Relaxed structures: P6/mmm ZrB2(0001) on P21/c ZrO2(110)

9 cells of ZrB2(0001) on 2 of ZrO2(110), with [1-100] along [001]; the film is strained by +4.1% and −4.7% in the plane and +0.5% along its normal. The learned potential PET-MAD placed the film on the substrate, for up to three pairs of terminations. DFT then relaxed up to 6 Å on each side of the interface, with the rest of the substrate held and the rest of the film rigid, and the same atoms of each slab alone.

The interface (72 B, 80 O and 76 Zr atoms), relaxed in r2SCAN+rVV10:
228
Lattice="5.3182 0 0 -1.6613 14.559 0 0 0 44.8" pbc="T T F"
O 2.781 4.173 6.906
O 1.95 11.453 6.906
O 0.261 4.269 6.961
O 3.083 7.166 7.036
O -0.569 11.549 6.961
O 2.252 14.445 7.036
O 1.305 0.494 7.242
O 0.474 7.774 7.242
Zr 1.434 2.585 7.28
Zr 0.604 9.865 7.28
Zr 1.537 5.926 7.407
Zr 0.707 13.206 7.407
O -0.242 2.266 8.401
O -1.073 9.546 8.401
Zr 4.104 4.085 8.534
Zr 3.273 11.365 8.534
Zr 4.939 0.221 8.687
Zr 4.108 7.501 8.687
O 2.435 2.708 8.931
O 1.604 9.987 8.931
O 0.057 5.817 8.997
O -0.774 13.097 8.997
O 2.694 5.721 9.113
O 1.864 13.001 9.113
O 1.086 0.74 10.542
O 3.739 0.65 10.461
O 2.908 7.93 10.461
O 0.255 8.019 10.542
O 4.097 3.644 10.631
O 3.266 10.924 10.631
Zr 1.443 6.253 10.772
Zr 0.613 13.533 10.772
Zr 2.371 2.401 10.976
Zr 1.54 9.68 10.976
O 1.438 4.216 11.215
O 0.607 11.496 11.215
O -0.305 5.966 11.944
O -1.136 13.246 11.944
Zr 4.959 0.512 12.253
Zr 4.128 7.791 12.253
Zr -0.304 3.964 12.446
Zr -1.135 11.244 12.446
O 2.354 6.591 12.552
O 1.523 13.871 12.552
O 0.927 2.185 12.66
O 3.587 2.24 12.713
O 0.097 9.465 12.66
O 2.756 9.519 12.713
O 3.727 4.419 14.107
O 2.897 11.699 14.107
O 1.068 4.474 14.16
O 0.238 11.753 14.16
O 4.96 0.068 14.268
O 4.129 7.347 14.268
Zr 2.3 2.695 14.374
Zr 1.469 9.974 14.374
Zr 2.355 6.147 14.567
Zr 1.524 13.427 14.567
O 2.301 0.693 14.876
O 1.47 7.972 14.876
O 0.525 2.43 15.582
O -0.305 9.709 15.582
Zr -0.359 4.255 15.891
Zr -1.19 11.535 15.891
Zr 0.526 0.428 16.084
Zr -0.304 7.708 16.084
O 3.184 3.055 16.19
O 2.354 10.335 16.19
O 0.927 5.928 16.299
O 0.097 13.208 16.299
O 3.587 5.983 16.352
O 2.756 13.263 16.352
O 4.558 0.883 17.745
O 3.727 8.162 17.745
O 1.899 0.938 17.798
O 1.068 8.217 17.798
O -0.358 3.811 17.906
O -1.189 11.09 17.906
Zr 2.3 6.438 18.013
Zr 1.469 13.717 18.013
Zr 3.185 2.611 18.206
Zr 2.355 9.89 18.206
O 2.301 4.436 18.514
O 1.47 11.716 18.514
O 0.484 6.154 19.173
O -0.335 13.444 19.165
Zr 0.464 0.729 19.494
Zr -0.367 8.001 19.502
Zr 0.537 4.166 19.711
Zr -0.276 11.444 19.69
O 2.303 14.119 19.841
O 3.114 6.829 19.854
O 1.78 2.392 19.983
O 4.424 2.481 20.012
O 0.952 9.641 19.962
O 3.613 9.73 19.997
O 3.739 11.943 21.309
O 0.496 0.244 21.444
O 4.505 4.638 21.385
O 1.897 4.695 21.421
O 1.127 11.934 21.35
O -0.357 7.47 21.466
Zr 3.168 2.963 21.742
Zr 2.388 10.23 21.707
Zr 3.211 6.371 21.885
Zr 2.444 13.625 21.875
O 3.297 0.984 22.239
O 2.477 8.248 22.262
Zr -0.274 11.767 23.017
O 1.401 2.69 23.067
Zr 0.465 4.542 23.087
O 0.695 9.94 23.061
Zr 1.489 0.585 23.172
Zr 0.612 7.869 23.201
O 3.261 10.753 23.529
O 1.037 13.299 23.496
O 1.777 6.088 23.626
O 3.749 13.584 23.614
O 4.035 3.397 23.74
O 4.46 6.286 23.791
Zr 0.353 2.92 25.609
Zr 3.208 4.631 25.56
Zr 3.411 7.832 25.625
Zr 3.517 11.054 25.63
Zr 0.631 6.219 25.698
Zr 0.773 9.553 25.651
Zr 1.016 12.806 25.681
Zr -1.531 14.287 25.721
Zr 2.945 1.438 25.8
B 1.146 1.388 27.423
B 4.716 1.422 27.426
B 2.164 3.042 27.392
B 3.928 3.023 27.394
B -0.384 4.64 27.369
B 1.384 4.621 27.369
B 4.14 6.238 27.386
B 2.397 6.264 27.374
B -0.172 7.881 27.387
B 1.593 7.86 27.373
B -0.982 9.466 27.387
B 2.577 9.484 27.367
B 0.026 11.112 27.407
B 1.784 11.086 27.398
B -0.76 12.696 27.423
B 2.801 12.724 27.408
B 2.02 14.323 27.433
B 0.268 14.361 27.446
Zr 2.923 1.406 29.193
Zr 0.377 3.026 29.184
Zr 3.148 4.636 29.173
Zr 0.6 6.249 29.167
Zr 3.362 7.865 29.172
Zr 0.812 9.481 29.179
Zr 3.577 11.097 29.188
Zr 1.031 12.714 29.198
Zr -1.513 14.338 29.2
B 1.138 1.382 30.954
B 4.702 1.413 30.955
B 2.154 3.031 30.955
B 3.908 2.999 30.954
B -0.395 4.648 30.955
B 1.36 4.617 30.954
B 4.13 6.235 30.954
B 2.375 6.266 30.955
B -0.173 7.884 30.955
B 1.582 7.852 30.954
B -0.967 9.47 30.954
B 2.597 9.501 30.955
B 0.049 11.119 30.955
B 1.804 11.088 30.954
B -0.745 12.705 30.954
B 2.819 12.737 30.955
B 2.025 14.323 30.954
B 0.271 14.354 30.955
Zr 2.919 1.397 32.738
Zr 0.371 3.014 32.738
Zr 3.141 4.632 32.738
Zr 0.593 6.25 32.738
Zr 3.363 7.867 32.738
Zr 0.814 9.485 32.738
Zr 3.584 11.103 32.738
Zr 1.036 12.72 32.738
Zr -1.512 14.338 32.738
B 1.139 1.382 34.51
B 4.7 1.412 34.51
B 2.152 3.029 34.51
B 3.909 3 34.51
B -0.396 4.647 34.51
B 1.36 4.617 34.51
B 4.13 6.235 34.51
B 2.374 6.265 34.51
B -0.174 7.882 34.51
B 1.582 7.853 34.51
B -0.966 9.47 34.51
B 2.596 9.5 34.51
B 0.047 11.118 34.51
B 1.804 11.088 34.51
B -0.744 12.706 34.51
B 2.817 12.735 34.51
B 2.026 14.323 34.51
B 0.269 14.353 34.51
Zr 2.918 1.395 36.301
Zr 0.37 3.012 36.301
Zr 3.14 4.63 36.301
Zr 0.592 6.248 36.301
Zr 3.361 7.865 36.301
Zr 0.813 9.483 36.301
Zr 3.583 11.101 36.301
Zr 1.035 12.718 36.301
Zr -1.513 14.336 36.301
B 1.129 1.368 37.95
B 4.708 1.419 37.95
B 2.16 3.036 37.95
B 3.899 2.986 37.95
B 1.35 4.604 37.95
B -0.389 4.654 37.95
B 4.12 6.221 37.95
B 2.381 6.272 37.95
B 1.572 7.839 37.95
B -0.167 7.889 37.95
B -0.976 9.457 37.95
B 2.603 9.507 37.95
B 0.055 11.125 37.95
B 1.794 11.074 37.95
B -0.754 12.692 37.95
B 2.825 12.742 37.95
B 2.015 14.31 37.95
B 0.277 14.36 37.95

The strained slab of P6/mmm ZrB2(0001) alone (72 B and 36 Zr atoms), relaxed in r2SCAN+rVV10:
108
Lattice="5.3182 0 0 -1.6613 14.559 0 0 0 25.6" pbc="T T F"
Zr 2.897 1.363 6.677
Zr 0.349 2.98 6.678
Zr 3.118 4.598 6.678
Zr 0.57 6.216 6.678
Zr 3.34 7.833 6.677
Zr 0.792 9.451 6.678
Zr 3.562 11.069 6.677
Zr 1.014 12.687 6.678
Zr -1.535 14.304 6.678
B 1.117 1.35 8.381
B 4.676 1.375 8.381
B 2.128 2.992 8.381
B 3.887 2.968 8.381
B -0.42 4.61 8.381
B 1.339 4.586 8.381
B 2.35 6.228 8.381
B 4.109 6.203 8.381
B -0.198 7.845 8.381
B 1.56 7.821 8.381
B -0.988 9.439 8.381
B 2.572 9.463 8.381
B 0.023 11.081 8.381
B 1.782 11.056 8.381
B -0.766 12.674 8.381
B 2.793 12.698 8.381
B 0.245 14.316 8.381
B 2.004 14.292 8.381
Zr 2.897 1.363 10.166
Zr 0.349 2.98 10.166
Zr 3.119 4.598 10.166
Zr 0.57 6.216 10.166
Zr 3.34 7.833 10.166
Zr 0.792 9.451 10.166
Zr 3.562 11.069 10.166
Zr 1.014 12.686 10.166
Zr -1.534 14.304 10.166
B 1.115 1.347 11.941
B 4.679 1.379 11.941
B 2.131 2.996 11.941
B 3.885 2.965 11.941
B -0.417 4.614 11.941
B 1.337 4.583 11.941
B 2.352 6.232 11.941
B 4.107 6.2 11.941
B -0.196 7.849 11.941
B 1.559 7.818 11.941
B -0.989 9.436 11.941
B 2.574 9.467 11.941
B 0.026 11.085 11.941
B 1.781 11.053 11.941
B -0.768 12.671 11.941
B 2.796 12.702 11.941
B 0.248 14.32 11.941
B 2.002 14.289 11.941
Zr 2.896 1.362 13.724
Zr 0.348 2.98 13.724
Zr 3.118 4.598 13.724
Zr 0.57 6.215 13.724
Zr 3.34 7.833 13.724
Zr 0.792 9.451 13.724
Zr 3.561 11.069 13.724
Zr 1.013 12.686 13.724
Zr -1.535 14.304 13.724
B 1.116 1.348 15.497
B 4.678 1.377 15.497
B 2.129 2.995 15.497
B 3.886 2.965 15.497
B -0.419 4.613 15.497
B 1.338 4.583 15.497
B 2.351 6.23 15.497
B 4.108 6.201 15.497
B -0.197 7.848 15.497
B 1.559 7.818 15.497
B -0.989 9.436 15.497
B 2.573 9.466 15.497
B 0.024 11.083 15.497
B 1.781 11.054 15.497
B -0.767 12.671 15.497
B 2.795 12.701 15.497
B 0.246 14.319 15.497
B 2.003 14.289 15.497
Zr 2.895 1.36 17.287
Zr 0.347 2.978 17.287
Zr 3.117 4.596 17.287
Zr 0.569 6.213 17.287
Zr 3.338 7.831 17.287
Zr 0.79 9.449 17.287
Zr 3.56 11.067 17.287
Zr 1.012 12.684 17.287
Zr -1.536 14.302 17.287
B 1.106 1.334 18.937
B 4.685 1.384 18.937
B 2.137 3.002 18.937
B 3.876 2.952 18.937
B -0.411 4.62 18.937
B 1.327 4.569 18.937
B 2.358 6.237 18.937
B 4.097 6.187 18.937
B 1.549 7.805 18.937
B -0.19 7.855 18.937
B -0.999 9.422 18.937
B 2.58 9.473 18.937
B 1.771 11.04 18.937
B 0.032 11.091 18.937
B -0.777 12.658 18.937
B 2.802 12.708 18.937
B 0.254 14.326 18.937
B 1.993 14.275 18.937

The interface (72 B, 80 O and 76 Zr atoms), relaxed in r2SCAN+rVV10:
228
Lattice="5.3182 0 0 -1.6613 14.559 0 0 0 44.8" pbc="T T F"
O 2.781 4.173 6.974
O 0.261 4.269 7.029
O -0.569 11.549 7.029
O 1.95 11.453 6.974
O 3.083 7.166 7.104
O 2.252 14.445 7.104
O 1.305 0.494 7.31
Zr 1.434 2.585 7.348
O 0.474 7.774 7.31
Zr 0.604 9.865 7.348
Zr 1.537 5.926 7.474
Zr 0.707 13.206 7.474
O -0.242 2.266 8.469
O -1.073 9.546 8.469
Zr 4.104 4.085 8.601
Zr 3.273 11.365 8.601
Zr 4.939 0.221 8.755
Zr 4.108 7.501 8.755
O 2.435 2.708 8.998
O 1.604 9.987 8.998
O 0.057 5.817 9.065
O -0.774 13.097 9.065
O 2.694 5.721 9.181
O 1.864 13.001 9.181
O 3.739 0.65 10.528
O 2.908 7.93 10.528
O 1.086 0.74 10.61
O 0.255 8.019 10.61
O 4.097 3.644 10.699
O 3.266 10.924 10.699
Zr 1.443 6.253 10.84
Zr 0.613 13.533 10.84
Zr 2.371 2.401 11.043
Zr 1.54 9.68 11.043
O 1.438 4.216 11.283
O 0.607 11.496 11.283
O -0.305 5.966 12.012
O -1.136 13.246 12.012
Zr 4.959 0.512 12.321
Zr 4.128 7.791 12.321
Zr -0.304 3.964 12.513
Zr -1.135 11.244 12.513
O 2.354 6.591 12.62
O 1.523 13.871 12.62
O 0.927 2.185 12.728
O 0.097 9.465 12.728
O 3.587 2.24 12.781
O 2.756 9.519 12.781
O 3.727 4.419 14.175
O 1.068 4.474 14.228
O 2.897 11.699 14.175
O 0.238 11.753 14.228
O 4.96 0.068 14.336
O 4.129 7.347 14.336
Zr 2.3 2.695 14.442
Zr 1.469 9.974 14.442
Zr 2.355 6.147 14.635
Zr 1.524 13.427 14.635
O 2.301 0.693 14.944
O 1.47 7.972 14.944
O 0.525 2.43 15.65
O -0.305 9.709 15.65
Zr -0.359 4.255 15.959
Zr -1.19 11.535 15.959
Zr 0.526 0.428 16.152
Zr -0.304 7.708 16.152
O 3.184 3.055 16.258
O 2.354 10.335 16.258
O 0.927 5.928 16.366
O 3.587 5.983 16.42
O 0.097 13.208 16.366
O 2.756 13.263 16.42
O 4.558 0.883 17.813
O 3.727 8.162 17.813
O 1.899 0.938 17.866
O 1.068 8.217 17.866
O -0.358 3.811 17.974
O -1.189 11.09 17.974
Zr 2.3 6.438 18.081
Zr 1.469 13.717 18.081
Zr 3.185 2.611 18.273
Zr 2.355 9.89 18.273
O 2.301 4.436 18.582
O 1.47 11.716 18.582
O 0.503 6.169 19.253
O -0.368 13.435 19.259
Zr 0.451 0.718 19.586
Zr -0.35 7.995 19.615
Zr 0.532 4.186 19.8
Zr -0.3 11.451 19.794
O 3.163 6.831 19.948
O 2.239 14.161 19.907
O 1.782 2.4 19.975
O 4.42 2.473 20.049
O 0.965 9.644 20.008
O 3.601 9.749 20.084
O 1.093 11.898 21.408
O 0.376 0.238 21.544
O 4.601 4.635 21.463
O 1.923 4.751 21.497
O 3.705 11.918 21.517
Zr 3.115 2.965 21.633
O -0.283 7.518 21.62
Zr 2.29 10.188 21.73
Zr 2.235 13.686 21.911
Zr 3.297 6.348 21.951
O 3.135 1.066 22.321
O 2.417 8.216 22.368
O 1.155 2.631 22.56
O 0.434 9.896 22.782
Zr -0.373 11.695 23.19
O 0.578 13.484 23.17
Zr 1.262 0.724 23.331
Zr 0.555 4.354 23.346
Zr 0.643 7.906 23.48
O 3.8 3.705 23.568
O 1.865 6.042 23.657
O -0.648 6.165 23.726
O 2.957 10.864 23.706
O 3.276 13.816 23.792
B 3.679 3.672 24.968
B 1.642 5.962 25.151
B -0.277 6.181 25.188
B 2.817 10.851 25.196
B 3.032 13.97 25.261
B 1.223 2.569 25.449
B 4.823 2.491 25.525
B 1.723 9.118 25.549
B 0.002 9.247 25.533
B 2.095 1.027 25.584
B 3.825 1.017 25.571
B 2.184 4.179 25.565
B 2.593 7.692 25.553
B 4.311 7.751 25.569
B -0.703 10.828 25.64
B 1.937 12.347 25.648
B 0.252 12.364 25.635
B -0.504 13.999 25.709
Zr 0.448 4.303 27.078
Zr 3.281 5.94 27.092
Zr 0.301 1.046 27.248
Zr 3.032 2.667 27.211
Zr 0.756 7.531 27.184
Zr 3.535 9.215 27.236
Zr 3.756 12.398 27.192
Zr 1.239 13.984 27.226
Zr 1.017 10.744 27.26
B 4.049 4.295 28.943
B -0.251 5.928 28.944
B 1.509 5.888 28.935
B 2.083 1.074 29.002
B 3.842 1.059 29.011
B 1.282 2.683 28.968
B 4.846 2.7 28.982
B 2.285 4.308 28.967
B 2.529 7.533 28.97
B 4.285 7.521 28.969
B 1.742 9.12 29.001
B -0.013 9.16 28.996
B -0.796 10.764 29.004
B 2.764 10.789 29.011
B 0.21 12.398 29.003
B 1.97 12.372 29.025
B -0.583 13.991 29.012
B 2.98 14.018 29.003
Zr 0.305 1.063 30.759
Zr 3.075 2.681 30.759
Zr 0.527 4.298 30.759
Zr 3.297 5.916 30.759
Zr 0.749 7.534 30.759
Zr 3.519 9.151 30.759
Zr 0.97 10.769 30.759
Zr 3.74 12.387 30.759
Zr 1.192 14.004 30.759
B 3.842 1.048 32.542
B 2.088 1.079 32.542
B 1.294 2.666 32.542
B 4.858 2.697 32.542
B 2.31 4.314 32.542
B 4.064 4.283 32.542
B -0.239 5.932 32.542
B 1.516 5.901 32.542
B 2.531 7.55 32.542
B 4.286 7.519 32.542
B 1.738 9.136 32.542
B -0.017 9.167 32.542
B -0.81 10.754 32.542
B 2.753 10.785 32.542
B 0.205 12.403 32.542
B 1.959 12.372 32.542
B -0.589 13.989 32.542
B 2.975 14.02 32.542
Zr 0.303 1.062 34.304
Zr 3.073 2.68 34.304
Zr 0.525 4.297 34.304
Zr 3.295 5.915 34.304
Zr 0.746 7.533 34.304
Zr 3.517 9.15 34.304
Zr 0.968 10.768 34.304
Zr 3.738 12.386 34.304
Zr 1.19 14.004 34.304
B 3.843 1.048 36.113
B 2.083 1.073 36.113
B 1.295 2.666 36.113
B 4.853 2.69 36.113
B 2.304 4.308 36.113
B 4.065 4.284 36.113
B -0.244 5.926 36.113
B 1.516 5.901 36.113
B 2.526 7.543 36.113
B 4.287 7.519 36.113
B 1.738 9.137 36.113
B -0.022 9.161 36.113
B -0.81 10.754 36.113
B 2.748 10.779 36.113
B 0.2 12.396 36.113
B 1.96 12.372 36.113
B -0.588 13.99 36.113
B 2.97 14.014 36.113
Zr 0.305 1.062 37.82
Zr 3.075 2.68 37.82
Zr 0.526 4.298 37.82
Zr 3.296 5.915 37.82
Zr 0.748 7.533 37.82
Zr 3.518 9.151 37.82
Zr 0.97 10.768 37.82
Zr 3.74 12.386 37.82
Zr 1.191 14.004 37.82

The strained slab of P6/mmm ZrB2(0001) alone (72 B and 36 Zr atoms), relaxed in r2SCAN+rVV10:
108
Lattice="5.3182 0 0 -1.6613 14.559 0 0 0 25.6" pbc="T T F"
B 3.823 1.046 6.635
B 2.117 1.126 6.636
B 1.275 2.664 6.636
B 4.887 2.743 6.636
B 4.045 4.281 6.635
B 2.338 4.361 6.636
B 1.497 5.899 6.636
B -0.21 5.979 6.636
B 4.267 7.516 6.636
B 2.56 7.596 6.636
B 1.719 9.134 6.636
B 0.012 9.214 6.636
B -0.829 10.752 6.635
B 2.782 10.832 6.636
B 0.233 12.449 6.636
B 1.94 12.37 6.635
B -0.608 13.987 6.636
B 3.004 14.067 6.636
Zr 0.311 1.086 8.298
Zr 3.081 2.703 8.298
Zr 0.533 4.321 8.298
Zr 3.303 5.939 8.298
Zr 0.754 7.556 8.298
Zr 3.524 9.174 8.298
Zr 0.976 10.792 8.298
Zr 3.746 12.409 8.298
Zr 1.198 14.027 8.298
B 2.091 1.098 10.098
B 3.849 1.073 10.098
B 1.301 2.691 10.098
B 4.861 2.716 10.098
B 2.313 4.333 10.098
B 4.071 4.309 10.098
B 1.523 5.926 10.098
B -0.235 5.951 10.098
B 4.293 7.544 10.098
B 2.534 7.569 10.098
B -0.014 9.187 10.098
B 1.744 9.162 10.098
B -0.804 10.779 10.098
B 2.756 10.804 10.098
B 0.208 12.422 10.098
B 1.966 12.397 10.098
B -0.582 14.015 10.098
B 2.978 14.04 10.098
Zr 0.311 1.086 11.877
Zr 3.081 2.704 11.877
Zr 0.533 4.321 11.877
Zr 3.303 5.939 11.877
Zr 0.754 7.557 11.877
Zr 3.524 9.174 11.877
Zr 0.976 10.792 11.877
Zr 3.746 12.41 11.877
Zr 1.198 14.027 11.877
B 2.094 1.102 13.66
B 3.848 1.071 13.66
B 1.3 2.689 13.66
B 4.864 2.72 13.66
B 2.315 4.337 13.66
B 4.07 4.306 13.66
B 1.522 5.924 13.66
B -0.233 5.955 13.66
B 4.292 7.542 13.66
B 2.537 7.573 13.66
B -0.011 9.19 13.66
B 1.744 9.159 13.66
B -0.805 10.777 13.66
B 2.759 10.808 13.66
B 0.211 12.426 13.66
B 1.965 12.395 13.66
B -0.583 14.012 13.66
B 2.981 14.043 13.66
Zr 0.309 1.085 15.422
Zr 3.079 2.703 15.422
Zr 0.531 4.32 15.422
Zr 3.3 5.938 15.422
Zr 0.752 7.556 15.422
Zr 3.522 9.174 15.422
Zr 0.974 10.791 15.422
Zr 3.744 12.409 15.422
Zr 1.196 14.027 15.422
B 2.089 1.096 17.231
B 3.849 1.071 17.231
B 1.301 2.689 17.231
B 4.859 2.713 17.231
B 2.31 4.331 17.231
B 4.071 4.307 17.231
B -0.238 5.949 17.231
B 1.522 5.924 17.231
B 4.292 7.542 17.231
B 2.532 7.566 17.231
B -0.016 9.184 17.231
B 1.744 9.16 17.231
B -0.804 10.777 17.231
B 2.754 10.802 17.231
B 0.205 12.419 17.231
B 1.966 12.395 17.231
B -0.583 14.013 17.231
B 2.975 14.037 17.231
Zr 0.31 1.085 18.938
Zr 3.08 2.703 18.938
Zr 0.532 4.321 18.938
Zr 3.302 5.938 18.938
Zr 0.754 7.556 18.938
Zr 3.524 9.174 18.938
Zr 0.976 10.791 18.938
Zr 3.746 12.409 18.938
Zr 1.197 14.027 18.938
